Relaxed surfaces of Bi4Si3O12 (I-43d)

Miller indices refer to the conventional cell with roughly a = 10.3 Å. A slab's termination, or an adsorbate's site, needn't be the most stable one. Unless it was free, the lattice is the bulk crystal's, which may come from another functional.

A (100) slab (24 Bi, 72 O and 18 Si atoms), relaxed in r2SCAN with the first 40 atoms held:
114
Lattice="10.3114 0 0 0 10.3114 0 0 0 33.3533" pbc="T T F"
Si 1.289 0 14.099
Si 9.022 5.156 14.099
O 5.771 6.519 14.49
O 4.541 8.948 14.49
O 9.921 6.371 14.714
O 0.391 9.097 14.714
Bi 1.713 6.869 14.964
Bi 8.598 8.598 14.964
O 2.187 0.615 15.314
O 8.124 4.541 15.314
Si 5.156 7.734 15.388
O 8.349 0.391 15.462
O 1.963 4.765 15.462
Bi 4.291 0.865 15.812
Bi 6.02 4.291 15.812
O 6.519 2.187 16.062
O 3.793 2.969 16.062
O 3.941 7.118 16.286
O 6.371 8.349 16.286
Si 7.734 1.289 16.677
Si 2.578 3.867 16.677
O 1.215 7.118 17.067
O 9.097 8.349 17.067
O 8.948 2.187 17.292
O 1.363 2.969 17.292
Bi 0.865 0.865 17.541
Bi 9.447 4.291 17.541
O 7.118 0.391 17.892
O 3.193 4.765 17.892
O 2.969 0.615 18.04
O 7.343 4.541 18.04
Si 0 7.734 17.966
Bi 3.443 6.869 18.39
Bi 6.869 8.598 18.39
O 5.546 6.371 18.639
O 4.765 9.097 18.639
O 9.696 6.519 18.864
O 0.615 8.948 18.864
Si 3.867 0 19.255
Si 6.445 5.156 19.255
O 3.193 0.928 7.424
O 5.852 0.306 8.159
Bi 1.703 10.074 8.444
Si 4.364 0.727 8.538
O 0.716 1.6 8.958
O 4.739 2.16 9.36
O 3.484 10.113 9.627
Bi 6.902 1.573 9.661
Bi 3.007 3.386 9.942
O 3.493 5.41 10.344
Si 0.341 1.442 10.545
O 1.645 7.322 10.571
O 8.687 8.284 10.661
O 0.712 10.144 10.67
O 6.661 10.121 10.71
O 9.137 1.722 11.037
O 1.314 2.562 11.264
Si 2.686 6.349 11.384
Si 7.57 9.075 11.522
Bi 0.233 8.359 11.737
O 6.419 2.303 11.781
O 3.838 3.118 11.911
O 3.786 7.24 12.218
O 6.452 8.13 12.25
Bi 6.074 6 12.444
Bi 4.275 9.364 12.354
O 1.861 5.473 12.52
Si 5.153 2.618 12.752
O 8.387 9.839 12.755
O 8.122 5.804 12.927
O 2.181 9.599 12.955
Bi 8.556 1.688 13.148
Bi 1.68 3.425 13.305
O 0.362 1.2 13.515
O 9.899 3.899 13.515
O 4.703 1.333 13.667
O 5.628 3.874 13.707
O 9.839 3.874 19.646
O 0.453 1.333 19.686
O 4.794 1.2 19.838
O 5.568 3.899 19.838
Bi 3.475 3.425 20.048
Bi 6.911 1.688 20.206
O 7.345 5.804 20.426
O 2.975 9.599 20.398
Si 0.003 2.618 20.601
O 7.08 9.839 20.598
O 3.294 5.473 20.833
Bi 9.394 6 20.91
Bi 0.88 9.364 20.999
O 1.37 7.24 21.135
O 9.015 8.13 21.104
O 1.318 3.118 21.442
O 9.048 2.303 21.572
Bi 4.923 8.359 21.616
Si 7.897 9.075 21.832
Si 2.469 6.349 21.969
O 3.842 2.562 22.089
O 6.33 1.722 22.316
O 8.806 10.121 22.643
O 6.78 8.284 22.692
O 4.444 10.144 22.683
Si 4.815 1.442 22.809
O 3.511 7.322 22.782
O 1.663 5.41 23.009
Bi 2.148 3.386 23.412
Bi 8.565 1.573 23.692
O 1.672 10.113 23.726
O 0.417 2.16 23.993
O 4.44 1.6 24.395
Si 0.792 0.727 24.815
Bi 3.452 10.074 24.91
O 9.616 0.306 25.194
O 1.962 0.928 25.93

A (210) slab (40 Bi, 120 O and 30 Si atoms), relaxed in r2SCAN with the first 84 atoms held:
190
Lattice="10.3114 0 0 0 23.057 0 0 0 27.5208" pbc="T T F"
O 7.343 22.113 11.448
Bi 9.447 22.67 11.447
Si 2.578 0.576 11.455
Si 3.867 9.223 11.455
Si 2.578 17.869 11.455
Bi 9.447 18.832 11.462
O 7.343 19.39 11.462
Si 6.445 20.751 11.455
O 3.193 22.145 11.715
Bi 8.598 13.827 11.841
O 6.371 5.69 11.883
Si 5.156 4.611 12.031
O 3.793 16.917 11.983
Bi 6.02 1.16 12.221
O 9.097 6.389 12.232
O 4.765 8.129 12.266
O 7.118 10.267 12.414
O 0.391 13.827 12.399
O 4.541 14.094 12.367
O 0.615 8.264 12.499
O 2.969 10.034 12.548
O 1.363 18.018 12.533
Bi 1.713 3.845 12.615
Bi 6.869 7.683 12.6
O 8.124 1.494 12.667
O 5.771 3.265 12.716
O 6.519 16.568 12.682
O 1.963 1.261 12.801
O 9.696 20.491 12.849
O 5.546 20.758 12.816
O 9.921 3.399 12.949
O 3.941 5.14 12.983
Bi 0.865 10.368 12.994
Si 0 6.917 13.184
O 8.948 17.668 13.232
O 1.215 5.839 13.332
Bi 3.443 20.759 13.374
O 8.349 12.44 13.5
Si 9.022 2.306 13.76
Si 7.734 10.952 13.76
Bi 4.291 11.915 13.768
O 2.187 12.473 13.767
Si 1.289 13.834 13.76
O 2.187 15.196 13.754
Bi 4.291 15.753 13.753
Si 7.734 16.716 13.76
O 8.349 15.228 14.02
Bi 3.443 6.91 14.147
O 1.215 21.83 14.188
O 8.948 10 14.289
Si 0 20.751 14.337
Bi 0.865 17.3 14.527
O 3.941 22.529 14.538
O 9.921 1.212 14.572
O 1.963 3.35 14.719
O 5.546 6.91 14.704
O 9.696 7.177 14.672
O 5.771 1.347 14.805
O 6.519 11.101 14.839
Bi 1.713 0.766 14.906
O 8.124 3.117 14.854
Bi 6.869 19.985 14.921
O 1.363 9.651 14.988
O 2.969 17.634 14.973
O 0.615 19.405 15.022
O 0.391 13.841 15.122
O 7.118 17.401 15.107
O 4.541 13.574 15.154
Bi 6.02 3.451 15.3
O 4.765 19.539 15.255
O 9.097 21.28 15.289
Si 5.156 0 15.49
O 3.793 10.751 15.538
O 6.371 21.979 15.638
Bi 8.598 13.842 15.679
O 3.193 5.523 15.806
Si 2.578 4.035 16.066
Bi 9.447 4.998 16.073
O 7.343 5.555 16.073
Si 6.445 6.917 16.066
O 7.343 8.279 16.059
Bi 9.447 8.836 16.059
Si 2.578 9.799 16.066
Si 3.867 18.446 16.066
O 7.327 2.28 7.632
Bi 8.527 4.413 7.639
O 0.297 4.566 7.821
O 0.471 22.097 7.772
O 9.889 19.417 7.997
Bi 1.201 17.926 8.057
O 8.368 8.095 8.184
O 9.618 10.937 8.226
O 10.069 16.517 8.264
O 5.849 7.026 8.373
Bi 10.281 8.957 8.431
Bi 0.447 0.978 8.451
Si 0.271 20.714 8.655
O 2.453 5.75 8.816
O 7.487 15.849 8.757
O 1.765 20.058 8.883
Si 7.77 1.915 9.126
O 2.133 3.124 9.128
Si 1.341 4.601 9.083
Si 7.289 7.282 9.083
Bi 4.233 2.708 9.221
O 8.007 5.744 9.295
Si 8.992 15.896 9.311
O 8.831 0.651 9.416
O 8.852 3.155 9.357
Bi 4.125 6.718 9.771
Si 10.051 11.378 9.765
O 1.088 12.237 9.827
O 9.669 14.507 9.84
Bi 3.526 20.965 9.81
O 1.939 17.415 10.02
O 3.576 13.161 10.137
O 5.255 15.185 10.082
O 5.576 20.765 10.091
O 9.887 21.146 10.063
O 6.518 1.881 10.168
O 1.409 0.442 10.302
O 3.009 8.402 10.312
O 0.047 9.834 10.327
Bi 1.669 14.129 10.344
Bi 6.759 10.844 10.35
Bi 6.382 16.889 10.371
O 0.538 4.734 10.522
O 7.106 8.023 10.504
O 4.521 4.24 10.567
O 4.795 10.277 10.7
O 8.888 11.956 10.721
O 8.701 16.807 10.678
Si 4.9 13.805 10.809
O 3.821 1.454 10.862
O 6.222 12.814 10.855
Bi 8.681 4.632 11.202
O 3.206 19.448 11.258
O 3.206 8.221 16.263
Bi 8.681 23.037 16.319
O 3.821 3.158 16.659
Si 4.9 13.863 16.712
O 6.222 14.854 16.666
O 8.701 10.862 16.842
O 8.888 15.712 16.8
O 4.795 17.392 16.821
O 4.521 0.372 16.954
O 7.106 19.646 17.017
O 0.538 22.934 16.999
Bi 6.382 10.78 17.15
O 1.409 4.169 17.219
Bi 1.669 13.539 17.177
Bi 6.759 16.824 17.17
O 0.047 17.835 17.194
O 3.009 19.267 17.209
O 6.518 2.731 17.352
O 5.576 6.903 17.43
O 5.255 12.484 17.439
O 3.576 14.508 17.384
O 9.887 6.523 17.458
O 1.939 10.254 17.501
Bi 3.526 6.703 17.711
O 9.669 13.162 17.681
O 1.088 15.431 17.694
Bi 4.125 20.95 17.75
Si 10.051 16.291 17.755
O 8.831 3.96 18.105
O 8.852 1.456 18.164
Si 8.992 11.773 18.21
O 8.007 21.925 18.225
Bi 4.233 1.903 18.3
Si 1.341 0.011 18.437
O 2.133 1.487 18.393
Si 7.77 2.697 18.395
Si 7.289 20.387 18.438
O 1.765 7.611 18.638
O 2.453 21.919 18.704
O 7.487 11.819 18.764
Si 0.271 6.954 18.866
Bi 0.447 3.634 19.07
Bi 10.281 18.711 19.09
O 5.849 20.642 19.148
O 10.069 11.152 19.257
O 9.618 16.731 19.295
O 8.368 19.573 19.337
O 9.889 8.251 19.524
Bi 1.201 9.742 19.464
O 0.297 0.045 19.7
O 0.471 5.572 19.749
Bi 8.527 0.199 19.882
O 7.327 2.332 19.888
